Relaxed point defects in ZnP2 (Pna21)

Each is one defect in a periodic cell, named by the atoms that it adds and removes. Nearby atoms may have rearranged, and its site needn't be the most stable one. Unless it was free, the lattice is the bulk crystal's, which may come from another functional.

One Zn vacancy (P32Zn15, charge +2, atomic moments summing to 1.1 μB), relaxed in r2SCAN+rVV10:
47
Lattice="0 10.179 0 -9.2006 5.0895 0 0 5.0895 9.9724" pbc="T T T"
P -5.598 4.625 0.352
P -1.26 2.929 0.456
P -1.151 8.014 0.46
P -5.837 9.804 0.462
Zn -7.852 10.659 1.248
Zn -3.21 7.213 1.307
Zn -3.21 12.151 1.287
P -9.167 8.855 2.028
P -9.106 14.014 1.994
P -4.639 3.971 2.106
P -4.584 8.964 2.07
P -7.99 7.238 2.87
P -7.989 12.385 2.879
P -3.331 5.489 2.95
P -3.397 10.519 2.979
Zn -1.329 4.598 3.757
Zn -5.981 8.078 3.758
Zn -1.335 9.701 3.767
Zn -6.016 13.174 3.826
P -0.035 6.445 4.503
P -9.181 16.618 4.496
P -4.606 6.312 4.565
P -4.639 11.398 4.573
P -1.225 8.003 5.435
P -5.853 9.817 5.433
P -1.223 13.079 5.405
P -5.787 14.895 5.456
Zn -7.873 10.676 6.244
Zn -7.816 15.76 6.227
Zn -3.227 7.142 6.283
Zn -3.224 12.231 6.261
P -9.189 8.863 7.004
P -4.612 8.948 7.031
P -9.179 13.981 7.016
P -4.565 14.015 7.068
P -3.391 10.533 7.915
P -8.03 12.377 7.945
P -8.022 17.446 7.905
P -3.396 15.621 7.953
Zn -5.997 8.03 8.682
Zn -1.387 9.693 8.741
Zn -1.383 14.726 8.744
Zn -5.996 13.207 8.775
P -0.068 6.424 9.531
P -4.569 11.441 9.541
P -0.037 11.485 9.507
P -4.649 16.478 9.559

One Zn vacancy (P32Zn15, charge +4), relaxed in r2SCAN+rVV10:
47
Lattice="0 10.179 0 -9.2006 5.0895 0 0 5.0895 9.9724" pbc="T T T"
P -5.521 4.629 0.31
P -1.284 2.917 0.447
P -1.085 8.053 0.409
P -5.832 9.783 0.462
Zn -7.843 10.64 1.24
Zn -3.181 7.238 1.312
Zn -3.224 12.149 1.288
P -9.186 8.852 2.003
P -4.632 4.004 2.104
P -4.581 8.961 2.07
P -9.179 13.962 2.05
P -8.021 7.196 2.825
P -3.311 5.511 2.942
P -7.977 12.372 2.863
P -3.427 10.533 2.997
Zn -1.311 4.629 3.747
Zn -5.976 8.029 3.737
Zn -1.393 9.702 3.85
Zn -6.03 13.214 3.816
P -0.034 6.473 4.517
P -9.147 16.636 4.502
P -4.572 6.32 4.566
P -4.711 11.399 4.56
P -5.884 9.79 5.423
P -1.251 13.08 5.366
P -1.21 8.012 5.491
P -5.773 14.915 5.457
Zn -3.256 12.232 6.228
Zn -3.219 7.142 6.298
Zn -7.874 10.66 6.259
Zn -7.797 15.747 6.257
P -0.008 3.758 6.98
P -4.62 8.94 7.021
P -9.155 13.981 7.055
P -4.581 14.031 7.072
P -3.38 10.533 7.868
P -8.039 17.445 7.897
P -8.031 12.351 7.979
P -3.41 15.646 7.963
Zn -6.02 8.029 8.683
Zn -1.398 9.684 8.737
Zn -1.382 14.765 8.703
Zn -5.98 13.183 8.789
P -4.502 11.448 9.52
P -0.031 11.468 9.513
P -0.012 6.412 9.609
P -4.669 16.479 9.568

One Zn vacancy (P32Zn15, charge -2), relaxed in r2SCAN+rVV10:
47
Lattice="0 10.179 0 -9.2006 5.0895 0 0 5.0895 9.9724" pbc="T T T"
P -1.198 2.865 0.417
P -5.924 4.813 0.534
P -1.212 7.98 0.471
P -5.813 9.814 0.456
Zn -3.236 7.125 1.275
Zn -7.863 10.656 1.261
Zn -3.22 12.242 1.279
P -9.025 14.006 1.912
P -4.59 3.859 2.027
P -9.176 8.85 2.049
P -4.576 8.939 2.074
P -7.976 7.262 2.879
P -3.355 10.507 2.941
P -8.013 12.376 2.915
P -3.394 5.417 2.954
Zn -1.262 9.681 3.654
Zn -5.976 13.198 3.736
Zn -1.371 4.58 3.761
Zn -6.023 8.134 3.772
P -0.044 6.404 4.518
P -4.605 11.405 4.545
P -0.013 11.538 4.482
P -4.641 6.317 4.551
P -1.226 8.001 5.393
P -5.799 9.831 5.449
P -1.215 13.079 5.444
P -5.817 14.897 5.434
Zn -7.84 10.687 6.246
Zn -7.857 15.77 6.213
Zn -3.237 7.146 6.266
Zn -3.224 12.226 6.273
P -9.164 8.869 7.027
P -9.178 13.955 6.996
P -4.584 8.944 7.072
P -4.58 14.031 7.053
P -3.377 10.52 7.937
P -8.026 12.367 7.933
P -3.377 15.606 7.942
P -7.982 17.467 7.922
Zn -1.363 9.657 8.744
Zn -5.989 8.195 8.841
Zn -5.978 13.176 8.757
Zn -1.329 14.803 8.786
P -0.048 11.492 9.493
P -4.638 16.499 9.539
P -4.644 11.371 9.556
P -9.163 11.466 9.575

One Zn vacancy (P32Zn15, charge +3, atomic moments summing to 0.5 μB), relaxed in r2SCAN+rVV10:
47
Lattice="0 10.179 0 -9.2006 5.0895 0 0 5.0895 9.9724" pbc="T T T"
P -5.562 4.631 0.34
P -1.277 2.934 0.472
P -1.084 8.062 0.453
P -5.845 9.797 0.459
Zn -3.184 7.237 1.301
Zn -7.84 10.659 1.26
Zn -3.225 12.139 1.294
P -9.147 8.836 2.027
P -9.091 14.049 2.02
P -4.624 3.981 2.1
P -4.593 8.951 2.058
P -3.308 5.5 2.928
P -8.011 7.196 2.875
P -7.97 12.411 2.866
P -3.423 10.503 2.985
Zn -1.318 4.613 3.748
Zn -5.973 8.037 3.752
Zn -1.378 9.694 3.803
Zn -6.001 13.187 3.828
P -0.033 6.471 4.497
P -9.168 16.623 4.518
P -4.569 6.307 4.56
P -4.679 11.379 4.57
P -5.874 9.788 5.432
P -1.253 13.079 5.383
P -5.778 14.905 5.448
P -1.215 8.007 5.467
Zn -7.88 10.668 6.248
Zn -3.248 12.225 6.249
Zn -7.797 15.761 6.244
Zn -3.223 7.138 6.3
P -0.006 3.757 6.988
P -4.624 8.937 7.036
P -9.167 13.989 7.032
P -4.574 14.013 7.064
P -3.389 10.526 7.895
P -8.023 12.375 7.943
P -8.036 17.444 7.904
P -3.41 15.618 7.956
Zn -6.018 8.028 8.695
Zn -1.391 9.7 8.75
Zn -1.395 14.734 8.714
Zn -5.988 13.195 8.778
P -0.119 6.449 9.489
P -4.533 11.444 9.532
P -0.031 11.484 9.53
P -4.659 16.474 9.562

One Zn vacancy (P32Zn15, charge +1, atomic moments summing to 1.6 μB), relaxed in r2SCAN+rVV10:
47
Lattice="0 10.179 0 -9.2006 5.0895 0 0 5.0895 9.9724" pbc="T T T"
P -1.245 2.905 0.446
P -5.774 4.709 0.447
P -1.163 7.996 0.458
P -5.819 9.809 0.459
Zn -7.84 10.666 1.243
Zn -3.226 7.166 1.294
Zn -3.234 12.203 1.288
P -9.163 8.858 2.018
P -9.114 13.996 1.994
P -4.589 3.896 2.066
P -4.57 8.952 2.063
P -3.357 5.45 2.946
P -7.988 7.265 2.895
P -7.976 12.387 2.89
P -3.386 10.521 2.962
Zn -1.342 4.601 3.746
Zn -5.965 8.089 3.76
Zn -1.337 9.702 3.76
Zn -5.972 13.196 3.78
P -0.034 6.438 4.501
P -9.185 16.621 4.504
P -4.603 6.313 4.556
P -4.637 11.392 4.563
P -1.215 8.003 5.433
P -5.836 9.809 5.439
P -1.233 13.08 5.409
P -5.788 14.903 5.445
Zn -7.859 10.671 6.235
Zn -7.809 15.769 6.235
Zn -3.226 7.145 6.273
Zn -3.236 12.222 6.272
P -9.189 8.86 7.004
P -4.597 8.936 7.049
P -9.173 13.983 7.016
P -4.568 14.031 7.062
P -3.401 10.517 7.933
P -8.014 12.379 7.928
P -8.009 17.46 7.91
P -3.39 15.628 7.951
Zn -5.995 8.093 8.742
Zn -1.385 9.683 8.741
Zn -1.384 14.724 8.746
Zn -5.972 13.197 8.772
P -0.047 6.415 9.515
P -0.037 11.482 9.5
P -4.614 11.412 9.55
P -4.644 16.494 9.554

One Zn vacancy (P32Zn15, charge -1, atomic moments summing to 0.5 μB), loosely relaxed in r2SCAN+rVV10:
47
Lattice="0 10.179 0 -9.2006 5.0895 0 0 5.0895 9.9724" pbc="T T T"
P -1.181 2.856 0.439
P -5.885 4.77 0.46
P -1.204 7.976 0.48
P -5.819 9.824 0.456
Zn -3.228 7.144 1.286
Zn -7.86 10.658 1.265
Zn -3.219 12.231 1.274
P -9.019 14.007 1.915
P -4.637 3.898 2.038
P -9.143 8.836 2.067
P -4.569 8.958 2.065
P -3.393 5.429 2.947
P -7.943 7.268 2.917
P -3.36 10.523 2.949
P -8.015 12.373 2.917
Zn -1.26 9.69 3.648
Zn -1.374 4.564 3.758
Zn -5.982 8.143 3.781
Zn -5.99 13.183 3.77
P -0.048 6.395 4.515
P -0.012 11.539 4.486
P -4.63 6.316 4.557
P -4.596 11.408 4.564
P -1.226 8.004 5.379
P -1.227 13.069 5.446
P -5.812 14.899 5.438
P -5.8 9.836 5.453
Zn -7.846 10.675 6.239
Zn -7.853 15.771 6.208
Zn -3.225 7.146 6.264
Zn -3.229 12.227 6.297
P -9.174 8.865 7.024
P -9.195 13.971 6.986
P -4.587 8.942 7.066
P -4.576 14.04 7.059
P -8.025 12.379 7.907
P -3.375 15.614 7.944
P -8.003 17.453 7.92
P -3.395 10.514 7.969
Zn -6 8.134 8.776
Zn -1.368 9.656 8.753
Zn -5.991 13.209 8.752
Zn -1.352 14.757 8.785
P -9.177 11.472 9.528
P -0.053 11.482 9.503
P -4.636 16.501 9.542
P -4.647 11.419 9.559

One P vacancy (P31Zn16, charge +3), relaxed in r2SCAN+rVV10:
47
Lattice="0 10.179 0 -9.2006 5.0895 0 0 5.0895 9.9724" pbc="T T T"
P -5.831 4.7 0.422
P -1.19 7.962 0.407
P -1.245 2.959 0.452
P -5.807 9.803 0.463
Zn -7.827 5.663 1.225
Zn -3.241 7.155 1.244
Zn -7.8 10.702 1.229
Zn -3.255 12.248 1.272
P -4.609 3.868 2.049
P -9.143 8.921 2.025
P -4.557 8.942 2.05
P -9.197 13.872 2.072
P -7.883 12.441 2.773
P -3.418 5.466 2.927
P -7.968 7.325 2.902
P -3.379 10.54 2.916
Zn -1.576 4.281 3.627
Zn -5.942 8.11 3.741
Zn -5.982 13.234 3.823
Zn -1.406 9.783 3.874
P -4.607 11.427 4.519
P -9.179 16.625 4.503
P -4.62 6.319 4.567
P -5.751 9.8 5.391
P -1.197 13.064 5.435
P -5.803 14.907 5.455
P -1.448 8.262 5.669
Zn -7.788 15.824 6.206
Zn -3.219 6.982 6.319
Zn -3.234 12.241 6.258
Zn -7.594 10.565 6.562
P -9.107 13.959 6.931
P -9.19 8.911 7.011
P -4.505 8.949 6.996
P -4.61 13.997 7.055
P -3.373 10.554 7.914
P -7.969 17.51 7.856
P -8.036 12.367 7.993
P -3.402 15.541 7.971
Zn -5.929 8.082 8.732
Zn -1.373 9.725 8.755
Zn -5.996 13.215 8.771
Zn -1.388 14.748 8.754
P -0.134 6.422 9.527
P -4.651 11.398 9.512
P -4.625 16.474 9.541
P -9.149 16.6 9.458

One P vacancy (P31Zn16, charge -1), relaxed in r2SCAN+rVV10:
47
Lattice="0 10.179 0 -9.2006 5.0895 0 0 5.0895 9.9724" pbc="T T T"
P -1.203 2.913 0.443
P -5.798 9.822 0.442
P -5.781 4.756 0.495
P -1.167 8.026 0.475
Zn -7.769 10.793 1.209
Zn -7.849 5.563 1.279
Zn -3.204 7.201 1.27
Zn -3.197 12.212 1.317
P -9.126 8.904 2.008
P -4.489 3.911 2.081
P -4.588 8.953 2.071
P -9.066 13.889 2.087
P -8.015 7.284 2.939
P -3.367 5.535 2.98
P -3.329 10.466 2.982
P -7.926 12.263 2.961
Zn -1.45 4.438 3.68
Zn -5.962 13.193 3.681
Zn -6 8.131 3.773
Zn -1.344 9.432 3.842
P -4.593 11.425 4.529
P -0.098 11.471 4.49
P -4.664 6.35 4.596
P -1.152 7.69 5.445
P -5.863 9.891 5.392
P -1.221 13.075 5.435
P -5.829 14.895 5.418
Zn -7.896 15.716 6.212
Zn -3.237 7.243 6.271
Zn -7.861 10.788 6.26
Zn -3.248 12.245 6.277
P -0.079 8.824 6.963
P -9.172 8.915 6.994
P -4.665 9 7.036
P -4.572 14.068 7.048
P -3.412 10.53 7.927
P -7.987 12.463 7.926
P -3.388 15.661 7.933
P -7.998 17.481 7.881
Zn -1.378 9.679 8.719
Zn -5.99 8.146 8.791
Zn -5.949 13.229 8.758
Zn -1.361 14.804 8.76
P -4.617 11.43 9.546
P -9.199 11.524 9.508
P -0.057 11.517 9.465
P -4.616 16.518 9.56

One P vacancy (P31Zn16, charge -3), relaxed in r2SCAN+rVV10:
47
Lattice="0 10.179 0 -9.2006 5.0895 0 0 5.0895 9.9724" pbc="T T T"
P -1.171 8.023 0.448
P -1.164 2.852 0.475
P -5.796 4.708 0.539
P -5.785 9.787 0.476
Zn -7.847 5.579 1.278
Zn -3.177 7.147 1.317
Zn -7.819 10.676 1.271
Zn -3.19 12.208 1.309
P -4.475 3.881 2.105
P -9.193 8.865 2.09
P -4.553 8.931 2.113
P -9.108 13.924 2.072
P -7.83 12.356 2.896
P -3.268 5.438 3.013
P -7.967 7.29 2.958
P -3.328 10.492 2.975
Zn -1.322 9.598 3.815
Zn -5.858 13.18 3.771
Zn -1.317 4.487 3.944
Zn -5.968 8.169 3.868
P -9.176 16.501 4.528
P -4.585 6.321 4.59
Zn -0.005 6.353 4.608
P -4.593 11.349 4.596
P -5.94 9.914 5.501
P -1.2 12.913 5.492
P -5.747 14.885 5.471
P -1.237 8.085 5.58
Zn -3.233 7.223 6.326
Zn -3.216 12.131 6.331
Zn -7.797 15.735 6.295
P -9.047 8.888 6.85
P -4.688 8.95 7.074
P -9.166 14.002 7.131
P -4.503 14.017 7.091
P -7.935 12.361 7.842
P -8.012 17.468 7.934
P -3.422 10.449 8.004
P -3.325 15.616 7.962
Zn -1.212 14.781 8.638
Zn -6.006 8.106 8.818
Zn -1.373 9.658 8.837
Zn -5.974 13.192 8.762
P -9.124 11.512 9.458
P -0.05 11.486 9.533
P -4.625 11.392 9.597
P -4.605 16.473 9.57

One P vacancy (P31Zn16, charge -2, atomic moments summing to 0.5 μB), relaxed in r2SCAN+rVV10:
47
Lattice="0 10.179 0 -9.2006 5.0895 0 0 5.0895 9.9724" pbc="T T T"
P -1.171 2.865 0.476
P -5.764 4.716 0.54
P -1.163 8.019 0.467
P -5.775 9.782 0.472
Zn -7.804 10.661 1.224
Zn -7.817 5.577 1.285
Zn -3.184 7.167 1.305
Zn -3.175 12.193 1.317
P -4.456 3.878 2.111
P -9.157 8.864 2.075
P -4.561 8.925 2.114
P -9.081 13.913 2.084
P -7.805 12.325 2.861
P -3.306 5.478 3.018
P -7.966 7.281 2.969
P -3.322 10.475 2.974
Zn -1.319 9.579 3.823
Zn -5.85 13.175 3.778
Zn -1.369 4.447 3.864
Zn -5.978 8.185 3.874
P -0.004 11.439 4.534
P -4.622 6.329 4.603
P -4.581 11.349 4.587
Zn -9.112 11.497 4.616
P -5.943 9.933 5.496
P -1.191 12.973 5.515
P -5.769 14.878 5.47
P -1.282 8.02 5.571
Zn -3.285 7.208 6.348
Zn -3.221 12.161 6.318
Zn -7.82 15.72 6.284
P -9.032 8.896 6.916
P -4.697 8.968 7.069
P -9.183 13.959 7.103
P -4.52 14.019 7.089
P -7.943 12.355 7.863
P -7.993 17.456 7.937
P -3.416 10.463 7.982
P -3.332 15.609 7.966
Zn -1.229 14.785 8.682
Zn -5.987 8.105 8.826
Zn -1.379 9.659 8.811
Zn -5.974 13.189 8.762
P -9.135 11.518 9.491
P -0.053 11.489 9.521
P -4.61 11.397 9.586
P -4.594 16.471 9.579

One interstitial Zn atom (P32Zn17, charge +2), relaxed in r2SCAN+rVV10:
49
Lattice="0 10.179 0 -9.2006 5.0895 0 0 5.0895 9.9724" pbc="T T T"
P -1.197 2.891 0.432
P -5.81 4.724 0.463
P -1.232 7.975 0.455
P -5.786 9.789 0.475
Zn -7.813 10.597 1.245
Zn -7.825 5.577 1.255
Zn -3.227 7.121 1.291
Zn -3.213 12.213 1.269
P -4.539 3.855 2.03
P -9.199 13.968 2.027
P -9.166 8.839 2.051
P -4.554 8.922 2.08
P -3.353 5.41 2.949
P -7.97 7.264 2.93
P -3.372 10.516 2.95
P -8.052 12.384 2.983
Zn -5.798 13.132 3.719
Zn -1.395 4.48 3.773
Zn -5.969 8.119 3.768
Zn -1.391 9.665 3.775
P -4.601 6.319 4.517
P -0.117 6.339 4.535
P 0 11.47 4.528
P -4.595 11.354 4.586
Zn -7.866 13.873 4.936
P -1.301 7.938 5.438
P -5.817 9.783 5.449
P -1.213 13.021 5.47
P -5.721 14.942 5.506
Zn -7.842 10.628 6.228
Zn -3.293 7.102 6.309
Zn -3.219 12.183 6.304
Zn -7.722 15.992 6.325
P -9.186 8.867 7.031
P -9.133 13.887 6.989
P -4.586 8.923 7.067
P -4.551 13.984 7.101
P -3.382 10.493 7.948
P -7.966 12.305 7.928
P -3.385 15.587 7.964
P -7.982 17.538 8.005
Zn -5.933 8.119 8.8
Zn -1.357 9.711 8.782
Zn -5.976 13.181 8.792
Zn -1.375 14.755 8.763
P -0.036 6.385 9.506
P -4.613 11.387 9.55
P -0.008 11.503 9.55
P -4.627 16.476 9.554

One interstitial Zn atom (P32Zn17, charge -2), loosely relaxed in r2SCAN+rVV10:
49
Lattice="0 10.179 0 -9.2006 5.0895 0 0 5.0895 9.9724" pbc="T T T"
P -1.206 2.948 0.381
P -5.785 4.793 0.415
P -1.221 7.967 0.538
P -5.757 9.812 0.53
Zn -7.874 5.55 1.146
Zn -3.193 12.254 1.213
Zn -7.773 10.71 1.281
Zn -3.209 7.143 1.387
P -4.571 3.849 1.982
P -9.106 8.864 1.973
P -4.49 8.993 2.117
P -9.139 13.959 2.061
P -7.976 7.227 2.792
P -3.308 5.353 2.88
P -3.287 10.638 2.91
P -7.934 12.403 2.969
Zn -5.918 8.003 3.593
Zn -1.264 4.616 3.707
Zn -1.32 9.756 3.781
Zn -5.923 13.288 3.764
P -4.385 11.678 4.444
P -4.501 6.265 4.453
P -9.177 16.672 4.511
P -9.187 11.534 4.553
P -1.186 8.042 5.444
P -1.099 13.202 5.414
P -5.818 14.992 5.418
P -6.587 8.779 5.616
Zn -3.124 6.987 6.201
Zn -4.616 10.302 6.227
Zn -7.796 10.674 6.284
Zn -3.117 12.544 6.252
Zn -7.801 15.914 6.263
P -4.954 8.203 6.892
P -9.142 14.033 7.019
P -0.051 3.849 7.148
P -4.667 14.095 7.06
P -7.989 12.416 7.922
P -3.241 10.986 8.024
P -3.425 15.602 7.974
P -8.028 17.533 7.999
Zn -1.39 9.782 8.721
Zn -5.989 13.25 8.82
Zn -1.501 14.686 8.827
Zn -5.999 8.123 8.902
P -0.109 6.414 9.436
P -4.569 11.549 9.603
P -0.01 11.52 9.581
P -4.639 16.498 9.576

One interstitial Zn atom (P32Zn17, charge -1, atomic moments summing to 0.5 μB), loosely relaxed in r2SCAN+rVV10:
49
Lattice="0 10.179 0 -9.2006 5.0895 0 0 5.0895 9.9724" pbc="T T T"
P -1.215 2.924 0.416
P -5.799 4.759 0.414
P -1.21 7.939 0.516
P -5.762 9.821 0.494
Zn -7.864 5.543 1.171
Zn -3.216 12.253 1.227
Zn -7.748 10.697 1.338
Zn -3.226 7.128 1.356
P -4.595 3.83 2.004
P -9.12 8.855 1.995
P -4.498 8.97 2.072
P -9.143 13.939 2.059
P -7.999 7.217 2.834
P -3.355 5.353 2.894
P -3.306 10.604 2.899
P -7.964 12.388 3.008
Zn -5.958 8.015 3.579
Zn -1.313 4.614 3.705
Zn -1.337 9.724 3.755
Zn -5.934 13.251 3.789
P -4.567 6.282 4.445
P -0.079 6.456 4.545
P -0.003 11.534 4.515
P -4.423 11.585 4.455
P -6.255 9.386 5.396
P -1.109 13.166 5.392
P -5.837 14.973 5.405
P -1.257 8.048 5.452
Zn -3.241 7.057 6.206
Zn -3.154 12.583 6.161
Zn -7.943 10.663 6.281
Zn -7.829 15.826 6.261
Zn -4.147 10.242 6.39
P -5.129 8.286 6.854
P -9.169 13.992 7.026
P -4.661 14.104 7.038
P -0.015 3.769 7.121
P -8.003 12.389 7.92
P -3.411 15.615 7.945
P -8.027 17.455 8.003
P -3.023 11.161 8.144
Zn -1.325 9.739 8.781
Zn -5.989 13.236 8.791
Zn -1.454 14.692 8.813
Zn -6.046 8.105 8.911
P -0.093 6.408 9.466
P -4.631 16.509 9.545
P -4.6 11.509 9.585
P -9.169 16.565 9.631

One interstitial P atom (P33Zn16, charge +1), loosely relaxed in r2SCAN+rVV10:
49
Lattice="0 10.179 0 -9.2006 5.0895 0 0 5.0895 9.9724" pbc="T T T"
P -1.246 2.976 0.362
P -5.769 4.735 0.398
P -1.237 8.013 0.399
P -5.79 9.884 0.447
Zn -7.872 5.463 1.003
Zn -7.834 10.815 1.171
Zn -3.226 7.164 1.258
Zn -3.222 12.306 1.272
P -0.026 3.942 1.917
P -0.021 8.908 2.006
P -4.492 9.034 2.042
P -4.583 3.897 2.057
P -7.549 7.709 2.056
P -3.361 5.457 2.926
P -3.354 10.622 2.95
P -7.98 12.451 2.879
P -7.733 6.224 3.557
Zn -1.338 4.629 3.743
Zn -5.829 8.161 3.761
Zn -1.445 9.609 3.776
Zn -5.989 13.275 3.764
P -9.191 11.52 4.464
P -4.649 11.464 4.537
P -4.558 6.332 4.559
P -0.246 11.402 4.78
P -1.184 7.954 5.423
P -5.804 9.848 5.411
P -1.285 13.196 5.426
P -5.812 14.951 5.448
Zn -7.819 10.704 6.2
Zn -3.199 7.171 6.291
Zn -3.277 12.3 6.26
Zn -7.812 15.784 6.383
P -9.182 8.938 6.983
P -4.549 8.984 7.012
P -9.14 13.94 6.999
P -4.588 14.095 7.053
P -3.378 10.58 7.891
P -7.96 12.38 7.899
P -3.387 15.66 7.937
P -7.984 17.567 7.906
Zn -5.933 8.153 8.711
Zn -1.361 9.738 8.66
Zn -1.396 14.787 8.717
Zn -5.967 13.26 8.773
P -0.091 6.458 9.428
P -0.038 11.563 9.433
P -4.615 11.442 9.513
P -4.611 16.557 9.533

One interstitial P atom (P33Zn16, charge +3), relaxed in r2SCAN+rVV10:
49
Lattice="0 10.179 0 -9.2006 5.0895 0 0 5.0895 9.9724" pbc="T T T"
P -1.178 2.935 0.437
P -1.186 8.083 0.428
P -5.774 9.788 0.492
P -5.677 4.977 0.557
Zn -7.839 5.703 1.261
Zn -7.773 10.705 1.284
Zn -3.156 12.264 1.293
Zn -3.13 7.231 1.358
P -9.154 8.932 2.013
P -9.114 14.029 1.997
P -4.53 3.852 2.056
P -4.538 8.964 2.103
P -3.376 5.473 2.938
P -7.96 7.378 2.92
P -3.349 10.567 2.94
P -8.002 12.421 2.919
Zn -1.357 4.641 3.724
Zn -1.33 9.738 3.726
Zn -5.98 13.226 3.741
Zn -5.949 8.15 3.774
P -4.637 6.349 4.541
P -0.078 6.477 4.497
P -4.593 11.464 4.517
P -0.023 11.578 4.47
P -1.25 8.07 5.428
P -5.824 9.898 5.355
P -1.245 13.131 5.365
P -5.789 14.916 5.407
Zn -7.851 15.694 6.1
Zn -7.83 10.78 6.177
Zn -3.223 12.274 6.233
Zn -3.209 7.066 6.265
P -9.193 8.958 6.912
P -9.198 14.011 7.015
P -4.578 14.033 7.027
P -4.683 9.111 7.121
P -8.222 17.406 7.771
P -7.983 12.444 7.86
P -3.323 15.551 7.908
P -3.296 10.612 7.962
Zn -6.017 17.47 8.393
P -6.408 9.62 8.509
Zn -6 13.293 8.73
Zn -1.292 14.819 8.716
Zn -1.339 9.68 8.774
P -9.198 11.558 9.464
P -4.515 11.578 9.523
P -0.016 11.569 9.52
P -4.493 16.387 9.576

One interstitial P atom (P33Zn16, charge -1), loosely relaxed in r2SCAN+rVV10:
49
Lattice="0 10.179 0 -9.2006 5.0895 0 0 5.0895 9.9724" pbc="T T T"
P -1.4 2.906 0.231
P -1.234 7.967 0.441
P -5.824 4.749 0.456
P -5.85 9.807 0.501
Zn -7.857 5.658 1.213
Zn -7.889 10.75 1.227
Zn -3.236 7.137 1.299
Zn -3.295 12.252 1.27
P -0.18 3.89 1.834
P -7.585 7.939 2.007
P -0.008 8.907 2.018
P -4.601 3.877 2.089
P -4.541 8.956 2.087
P -3.383 10.547 2.94
P -8 12.431 2.909
P -3.338 5.405 2.952
Zn -1.332 4.545 3.74
P -7.599 6.419 3.665
Zn -1.443 9.607 3.782
Zn -6.009 13.271 3.805
Zn -5.852 8.084 3.911
P -0.008 6.386 4.484
P -4.657 11.424 4.549
P -4.443 6.285 4.631
P -0.232 11.379 4.718
P -1.278 13.132 5.442
P -1.187 7.933 5.454
P -5.803 9.826 5.468
P -5.78 14.951 5.475
Zn -7.845 10.668 6.236
Zn -3.286 12.281 6.264
Zn -7.82 15.787 6.335
Zn -3.154 7.1 6.389
P -0.023 3.824 7.005
P -9.096 13.919 6.995
P -4.544 8.952 7.066
P -4.628 14.034 7.101
P -3.389 10.57 7.914
P -8.002 17.549 7.903
P -8.017 12.32 7.951
P -3.434 15.597 8.021
Zn -1.353 9.728 8.616
Zn -5.975 8.154 8.76
Zn -6.023 13.201 8.816
Zn -1.424 14.729 8.761
P -0.033 11.535 9.443
P -0.164 6.393 9.472
P -4.625 11.413 9.551
P -4.708 16.498 9.571

One interstitial P atom (P33Zn16, charge -3), loosely relaxed in r2SCAN+rVV10:
49
Lattice="0 10.179 0 -9.2006 5.0895 0 0 5.0895 9.9724" pbc="T T T"
P -1.179 2.884 0.438
P -1.22 7.994 0.43
P -5.823 9.862 0.434
P -5.869 4.744 0.594
Zn -7.826 10.742 1.226
Zn -3.241 7.142 1.285
Zn -3.225 12.281 1.265
Zn -7.878 5.619 1.379
P -9.139 8.923 1.966
P -0.011 8.884 2.014
P -4.567 8.999 2.045
P -4.548 3.885 2.14
P -3.419 10.591 2.908
P -7.975 12.377 2.926
P -3.34 5.472 2.994
P -7.966 7.381 2.96
Zn -1.26 4.681 3.72
Zn -1.446 9.647 3.678
Zn -5.928 8.162 3.777
Zn -5.988 13.238 3.804
P -9.07 11.425 4.529
P -0.068 11.51 4.504
P -4.612 6.343 4.596
P -4.637 11.444 4.555
P -1.195 13.187 5.346
P -1.256 8.067 5.465
P -5.726 9.812 5.492
P -5.826 14.948 5.466
P -1.861 10.158 6.054
Zn -3.18 12.298 6.234
Zn -7.925 15.73 6.241
Zn -3.224 7.176 6.328
Zn -7.744 10.641 6.258
P -9.167 8.899 6.98
P -9.107 13.857 7.074
P -4.575 14.046 7.077
P -4.553 8.972 7.167
P -8.009 17.48 7.896
P -3.298 10.591 7.97
P -7.842 12.248 7.976
P -3.382 15.619 7.953
Zn -1.301 9.65 8.738
Zn -1.336 14.786 8.739
Zn -6.029 8.198 8.804
Zn -5.916 13.18 8.818
P -9.174 11.456 9.541
P -0.035 11.498 9.484
P -4.645 16.54 9.541
P -4.661 11.367 9.635

One interstitial P atom (P33Zn16, charge +2, atomic moments summing to 0.6 μB), relaxed in r2SCAN+rVV10:
49
Lattice="0 10.179 0 -9.2006 5.0895 0 0 5.0895 9.9724" pbc="T T T"
P -1.182 2.903 0.415
P -1.149 8.086 0.444
P -5.61 5.085 0.505
P -5.775 9.772 0.502
Zn -7.786 5.71 1.252
Zn -7.778 10.7 1.277
Zn -3.173 12.268 1.281
Zn -3.09 7.262 1.387
P -4.506 3.91 2.02
P -9.166 8.925 1.984
P -9.053 14.027 2
P -4.537 8.963 2.121
P -7.965 7.387 2.907
P -3.346 10.568 2.933
P -7.965 12.41 2.932
P -3.359 5.505 2.958
Zn -1.345 4.648 3.708
Zn -1.329 9.71 3.704
Zn -5.936 13.249 3.713
Zn -5.96 8.17 3.792
P -0.054 11.573 4.417
P -0.059 6.459 4.5
P -4.581 11.473 4.514
P -4.644 6.368 4.552
P -1.239 13.143 5.336
P -1.269 8.035 5.414
P -5.799 9.912 5.382
P -5.797 14.928 5.389
Zn -7.904 15.629 6.021
Zn -7.824 10.736 6.195
Zn -3.212 12.311 6.212
Zn -3.279 7.155 6.304
P -9.189 8.901 6.924
P -0.008 8.877 7.003
P -4.587 14.061 7.013
P -4.656 9.161 7.164
P -8.318 17.257 7.687
P -3.264 10.675 7.949
P -7.972 12.414 7.86
P -3.348 15.588 7.909
P -6.371 9.54 8.567
Zn -6.27 17.438 8.645
Zn -5.981 13.279 8.723
Zn -1.31 14.806 8.706
Zn -1.351 9.662 8.767
P -9.182 11.525 9.465
P -0.047 11.522 9.536
P -4.397 11.685 9.535
P -4.536 16.394 9.576
